Relaxed surfaces of Y3Ge4 (Cmcm)

Miller indices refer to the conventional cell with roughly a = 4.1 Å, b = 10.7 Å, c = 14.3 Å. A slab's termination, or an adsorbate's site, needn't be the most stable one. Unless it was free, the lattice is the bulk crystal's, which may come from another functional.

A (010) slab with N added as an adsorbate (32 Ge, 1 N and 24 Y atoms), relaxed in RPBE with the first 40 atoms held:
57
Lattice="8.2291 0 0 0 14.4651 0 0 0 26.0981" pbc="T T F"
Ge 0 7.693 6.846
Ge 0 14.005 6.846
Y 0 10.849 6.917
Y 4.115 10.849 7.009
Ge 2.14 8.829 7.623
Ge 6.089 8.829 7.623
Ge 2.14 12.869 7.623
Ge 6.089 12.869 7.623
Y 1.947 1.366 8.375
Y 6.282 1.366 8.375
Y 1.947 5.866 8.375
Y 6.282 5.866 8.375
Ge 4.115 3.616 8.589
Ge 0 3.616 8.732
Ge 2.048 10.849 9.381
Ge 6.181 10.849 9.381
Y 4.115 8.641 10.001
Y 0 8.672 9.963
Y 0 13.026 9.963
Y 4.115 13.057 10.001
Ge 4.115 1.598 10.4
Ge 4.115 5.634 10.4
Ge 0 1.578 10.567
Ge 0 5.654 10.567
Y 2.076 3.616 11.245
Y 6.153 3.616 11.245
Ge 2.041 0 11.799
Ge 6.188 0 11.799
Ge 2.041 7.233 11.799
Ge 6.188 7.233 11.799
Y 2.076 10.849 12.353
Y 6.153 10.849 12.353
Ge 0 8.811 13.031
Ge 0 12.887 13.031
Ge 4.115 8.831 13.198
Ge 4.115 12.867 13.198
Y 0 1.439 13.636
Y 4.115 1.408 13.597
Y 0 5.794 13.636
Y 4.115 5.824 13.597
Ge 2.045 3.635 14.225
Ge 6.184 3.635 14.225
Ge 0 10.745 14.748
Ge 4.115 10.847 15.007
Y 1.961 8.587 15.23
Y 6.268 8.587 15.23
Y 1.791 13.066 15.427
Y 6.438 13.066 15.427
Ge 2.164 1.622 15.868
Ge 6.065 1.623 15.867
Ge 2.139 5.644 15.981
Ge 6.09 5.644 15.981
Y 4.115 3.608 16.603
Y 0 3.626 16.679
N 0 13.397 16.692
Ge 0 6.782 16.78
Ge 0 0.732 17.189

A (010) slab with N added as an adsorbate (32 Ge, 1 N and 24 Y atoms), relaxed in RPBE with the first 40 atoms held:
57
Lattice="8.2291 0 0 0 14.4651 0 0 0 26.0981" pbc="T T F"
Ge 0 7.693 6.846
Ge 0 14.005 6.846
Y 0 10.849 6.917
Y 4.115 10.849 7.009
Ge 2.14 8.829 7.623
Ge 6.089 8.829 7.623
Ge 2.14 12.869 7.623
Ge 6.089 12.869 7.623
Y 1.947 1.366 8.375
Y 6.282 1.366 8.375
Y 1.947 5.866 8.375
Y 6.282 5.866 8.375
Ge 4.115 3.616 8.589
Ge 0 3.616 8.732
Ge 2.048 10.849 9.381
Ge 6.181 10.849 9.381
Y 4.115 8.641 10.001
Y 0 8.672 9.963
Y 0 13.026 9.963
Y 4.115 13.057 10.001
Ge 4.115 1.598 10.4
Ge 4.115 5.634 10.4
Ge 0 1.578 10.567
Ge 0 5.654 10.567
Y 2.076 3.616 11.245
Y 6.153 3.616 11.245
Ge 2.041 0 11.799
Ge 6.188 0 11.799
Ge 2.041 7.233 11.799
Ge 6.188 7.233 11.799
Y 2.076 10.849 12.353
Y 6.153 10.849 12.353
Ge 0 8.811 13.031
Ge 0 12.887 13.031
Ge 4.115 8.831 13.198
Ge 4.115 12.867 13.198
Y 0 1.439 13.636
Y 4.115 1.408 13.597
Y 0 5.794 13.636
Y 4.115 5.824 13.597
Ge 2.034 3.641 14.252
Ge 6.195 3.641 14.252
Ge 0 10.88 14.814
N 4.115 13.957 14.765
Ge 4.115 10.726 14.985
Y 1.945 8.627 15.237
Y 6.284 8.627 15.237
Y 2.058 13.209 15.256
Y 6.172 13.209 15.256
Ge 2.129 5.702 15.966
Ge 6.1 5.702 15.966
Ge 2.107 1.734 16.093
Ge 6.122 1.734 16.093
Y 4.115 3.694 16.602
Y 0 3.722 16.714
Ge 0 0.547 16.785
Ge 0 6.843 16.765

A (010) slab (32 Ge and 24 Y atoms), relaxed in RPBE with the first 40 atoms held:
56
Lattice="8.2291 0 0 0 14.4651 0 0 0 26.0981" pbc="T T F"
Ge 0 7.693 6.846
Ge 0 14.005 6.846
Y 0 10.849 6.917
Y 4.115 10.849 7.009
Ge 2.14 8.829 7.623
Ge 6.089 8.829 7.623
Ge 2.14 12.869 7.623
Ge 6.089 12.869 7.623
Y 1.947 1.366 8.375
Y 6.282 1.366 8.375
Y 1.947 5.866 8.375
Y 6.282 5.866 8.375
Ge 4.115 3.616 8.589
Ge 0 3.616 8.732
Ge 2.048 10.849 9.381
Ge 6.181 10.849 9.381
Y 4.115 8.641 10.001
Y 0 8.672 9.963
Y 0 13.026 9.963
Y 4.115 13.057 10.001
Ge 4.115 1.598 10.4
Ge 4.115 5.634 10.4
Ge 0 1.578 10.567
Ge 0 5.654 10.567
Y 2.076 3.616 11.245
Y 6.153 3.616 11.245
Ge 2.041 0 11.799
Ge 6.188 0 11.799
Ge 2.041 7.233 11.799
Ge 6.188 7.233 11.799
Y 2.076 10.849 12.353
Y 6.153 10.849 12.353
Ge 0 8.811 13.031
Ge 0 12.887 13.031
Ge 4.115 8.831 13.198
Ge 4.115 12.867 13.198
Y 0 1.439 13.636
Y 4.115 1.408 13.597
Y 0 5.794 13.636
Y 4.115 5.824 13.597
Ge 2.048 3.616 14.215
Ge 6.181 3.616 14.215
Ge 0 10.847 14.862
Ge 4.115 10.848 15.016
Y 1.949 8.601 15.223
Y 6.28 8.601 15.223
Y 1.948 13.094 15.223
Y 6.281 13.094 15.223
Ge 2.137 1.595 15.979
Ge 6.092 1.595 15.979
Ge 2.137 5.636 15.978
Ge 6.092 5.636 15.978
Y 4.115 3.614 16.583
Y 0 3.615 16.679
Ge 0 0.457 16.755
Ge 0 6.776 16.755

A (001) slab with N added as an adsorbate (16 Ge, 1 N and 12 Y atoms), relaxed in RPBE with the first 23 atoms held:
29
Lattice="5.7777 0 0 2.8476 7.6897 0 0 0 29.7651" pbc="T T F"
Ge 0.353 0.14 6.936
Y 3.399 1.161 7.827
Ge 6.372 2.533 7.797
Ge 4.883 6.164 7.844
Y 7.697 5.252 7.974
Ge 2.091 2.946 9.94
Y 4.84 4.035 9.976
Ge 6.323 6.86 10.033
Y 0.499 0.225 10.07
Ge 6.213 2.486 12.068
Ge 4.835 6.146 12.074
Y 3.324 1.265 12.244
Y 1.911 5.126 12.207
Ge 0.238 0.107 13.342
Ge 4.075 3.738 13.923
Y 0.989 2.58 15.021
Y 5.249 6.409 15.058
Ge 3.878 1.359 15.197
Ge 2.326 5.388 15.191
Y 3.813 3.62 17.195
Ge 6.615 4.674 17.232
Ge 2.221 0.899 17.325
Y 8.098 7.499 17.29
Ge 2.395 5.374 19.18
Ge 3.702 1.292 19.396
Y 5.318 6.155 19.541
Y 6.602 2.808 19.678
N 5.277 4.248 20.634
Ge 3.515 3.609 20.827

A (001) slab with N added as an adsorbate (16 Ge, 1 N and 12 Y atoms), relaxed in RPBE with the first 23 atoms held:
29
Lattice="5.7777 0 0 2.8476 7.6897 0 0 0 29.7651" pbc="T T F"
Ge 0.353 0.14 6.936
Y 3.399 1.161 7.827
Ge 6.372 2.533 7.797
Ge 4.883 6.164 7.844
Y 7.697 5.252 7.974
Ge 2.091 2.946 9.94
Y 4.84 4.035 9.976
Ge 6.323 6.86 10.033
Y 0.499 0.225 10.07
Ge 6.213 2.486 12.068
Ge 4.835 6.146 12.074
Y 3.324 1.265 12.244
Y 1.911 5.126 12.207
Ge 0.238 0.107 13.342
Ge 4.075 3.738 13.923
Y 0.989 2.58 15.021
Y 5.249 6.409 15.058
Ge 3.878 1.359 15.197
Ge 2.326 5.388 15.191
Y 3.813 3.62 17.195
Ge 6.615 4.674 17.232
Ge 2.221 0.899 17.325
Y 8.098 7.499 17.29
Ge 2.258 5.326 19.327
Ge 3.823 1.339 19.504
Y 5.174 6.41 19.495
Y 1.093 2.419 19.776
N 2.222 0.691 20.419
Ge 3.968 3.726 20.404

A (001) slab (16 Ge and 12 Y atoms), relaxed in RPBE with the first 23 atoms held:
28
Lattice="5.7777 0 0 2.8476 7.6897 0 0 0 29.7651" pbc="T T F"
Ge 0.353 0.14 6.936
Y 3.399 1.161 7.827
Ge 6.372 2.533 7.797
Ge 4.883 6.164 7.844
Y 7.697 5.252 7.974
Ge 2.091 2.946 9.94
Y 4.84 4.035 9.976
Ge 6.323 6.86 10.033
Y 0.499 0.225 10.07
Ge 6.213 2.486 12.068
Ge 4.835 6.146 12.074
Y 3.324 1.265 12.244
Y 1.911 5.126 12.207
Ge 0.238 0.107 13.342
Ge 4.075 3.738 13.923
Y 0.989 2.58 15.021
Y 5.249 6.409 15.058
Ge 3.878 1.359 15.197
Ge 2.326 5.388 15.191
Y 3.813 3.62 17.195
Ge 6.615 4.674 17.232
Ge 2.221 0.899 17.325
Y 8.098 7.499 17.29
Y 5.24 6.285 19.29
Y 6.693 2.687 19.437
Ge 2.274 5.372 19.429
Ge 3.717 1.317 19.468
Ge 3.956 3.706 20.342
